Relaxed crystal structures

Ir3Ga2S2 (R-3m), relaxed in r2SCAN+rVV10:
{"group": "R-3m", "cell": {"a": 5.53, "c": 12.643}, "sites": [["Ir", "9d", 0.5, 0, 0.5], ["Ga", "3a", 0, 0, 0], ["Ga", "3b", 0, 0, 0.5], ["S", "6c", 0, 0, 0.2959]]}

Os2TaGa (Fm-3m), relaxed in PBEsol:
{"group": "Fm-3m", "cell": {"a": 6.179}, "sites": [["Ta", "4a", 0, 0, 0], ["Ga", "4b", 0.5, 0.5, 0.5], ["Os", "8c", 0.25, 0.25, 0.25]]}

Ir6Ga2B (Fm-3m), relaxed in r2SCAN+rVV10:
{"group": "Fm-3m", "cell": {"a": 7.875}, "sites": [["B", "4a", 0, 0, 0], ["Ga", "8c", 0.25, 0.25, 0.25], ["Ir", "24e", 0.2586, 0, 0]]}

Ir6Ga2B (I4/m), relaxed in r2SCAN+rVV10:
{"group": "I4/m", "cell": {"a": 5.501, "c": 8.045}, "sites": [["Ir", "4e", 0, 0, 0.2581], ["Ir", "8h", 0.2011, 0.3158, 0], ["Ga", "4d", 0, 0.5, 0.25], ["B", "2a", 0, 0, 0]]}

ScIr2Ga (Fm-3m), relaxed in r2SCAN+rVV10:
{"group": "Fm-3m", "cell": {"a": 6.194}, "sites": [["Sc", "4a", 0, 0, 0], ["Ga", "4b", 0.5, 0.5, 0.5], ["Ir", "8c", 0.25, 0.25, 0.25]]}

Ir2GaAl (Fm-3m), relaxed in r2SCAN+rVV10:
{"group": "Fm-3m", "cell": {"a": 6.001}, "sites": [["Al", "4a", 0, 0, 0], ["Ga", "4b", 0.5, 0.5, 0.5], ["Ir", "8c", 0.25, 0.25, 0.25]]}

Ru2GaAl (Fm-3m), relaxed in r2SCAN+rVV10:
{"group": "Fm-3m", "cell": {"a": 5.965}, "sites": [["Al", "4a", 0, 0, 0], ["Ga", "4b", 0.5, 0.5, 0.5], ["Ru", "8c", 0.25, 0.25, 0.25]]}

Ir2HfGa (Fm-3m), relaxed in PBEsol:
{"group": "Fm-3m", "cell": {"a": 6.287}, "sites": [["Hf", "4a", 0, 0, 0], ["Ga", "4b", 0.5, 0.5, 0.5], ["Ir", "8c", 0.25, 0.25, 0.25]]}

Ir2HfGa (I4/mmm), relaxed in PBEsol:
{"group": "I4/mmm", "cell": {"a": 4.161, "c": 7.107}, "sites": [["Hf", "2a", 0, 0, 0], ["Ga", "2b", 0, 0, 0.5], ["Ir", "4d", 0, 0.5, 0.25]]}

HfRuIr2Ga2 (P-3m1), relaxed in r2SCAN+rVV10:
{"group": "P-3m1", "cell": {"a": 4.376, "c": 5.315}, "sites": [["Hf", "1a", 0, 0, 0], ["Ru", "1b", 0, 0, 0.5], ["Ir", "2d", "1/3", "2/3", 0.1812], ["Ga", "2d", "1/3", "2/3", 0.6684]]}

HfRu2Ir2Ga3 (R3m), relaxed in r2SCAN+rVV10:
{"group": "R3m", "cell": {"a": 4.342, "c": 21.048}, "sites": [["Hf", "3a", 0, 0, 0], ["Ir", "3a", 0, 0, 0.1281], ["Ga", "3a", 0, 0, 0.2511], ["Ru", "3a", 0, 0, 0.379], ["Ga", "3a", 0, 0, 0.5003], ["Ir", "3a", 0, 0, 0.6215], ["Ga", "3a", 0, 0, 0.7494], ["Ru", "3a", 0, 0, 0.8723]]}

HfOs2Ir2Ga3 (R3m), relaxed in PBEsol:
{"group": "R3m", "cell": {"a": 4.357, "c": 21.117}, "sites": [["Hf", "3a", 0, 0, 0], ["Ir", "3a", 0, 0, 0.1285], ["Ga", "3a", 0, 0, 0.2516], ["Os", "3a", 0, 0, 0.3793], ["Ga", "3a", 0, 0, 0.5005], ["Ir", "3a", 0, 0, 0.6213], ["Ga", "3a", 0, 0, 0.7488], ["Os", "3a", 0, 0, 0.872]]}

HfRu2Ir2Ga2Al (R3m), relaxed in r2SCAN+rVV10:
{"group": "R3m", "cell": {"a": 4.33, "c": 21.084}, "sites": [["Hf", "3a", 0, 0, 0], ["Ir", "3a", 0, 0, 0.128], ["Ga", "3a", 0, 0, 0.2501], ["Ru", "3a", 0, 0, 0.3788], ["Al", "3a", 0, 0, 0.5003], ["Ir", "3a", 0, 0, 0.6214], ["Ga", "3a", 0, 0, 0.7504], ["Ru", "3a", 0, 0, 0.8726]]}

HfRu2Ir2Ga3 (P-4m2), relaxed in r2SCAN+rVV10:
{"group": "P-4m2", "cell": {"a": 4.314, "c": 6.145}, "sites": [["Hf", "1a", 0, 0, 0], ["Ga", "1b", 0.5, 0.5, 0], ["Ga", "1c", 0.5, 0.5, 0.5], ["Ga", "1d", 0, 0, 0.5], ["Ru", "2g", 0, 0.5, 0.2634], ["Ir", "2g", 0, 0.5, 0.7389]]}

HfRu2Ir2Ga3 (I-42d), relaxed in r2SCAN+rVV10:
{"group": "I-42d", "cell": {"a": 6.106, "c": 12.265}, "sites": [["Hf", "4a", 0, 0, 0], ["Ga", "4b", 0, 0, 0.5], ["Ga", "8c", 0, 0, 0.2416], ["Ru", "8d", 0.2652, 0.25, 0.125], ["Ir", "8d", 0.7352, 0.25, 0.125]]}
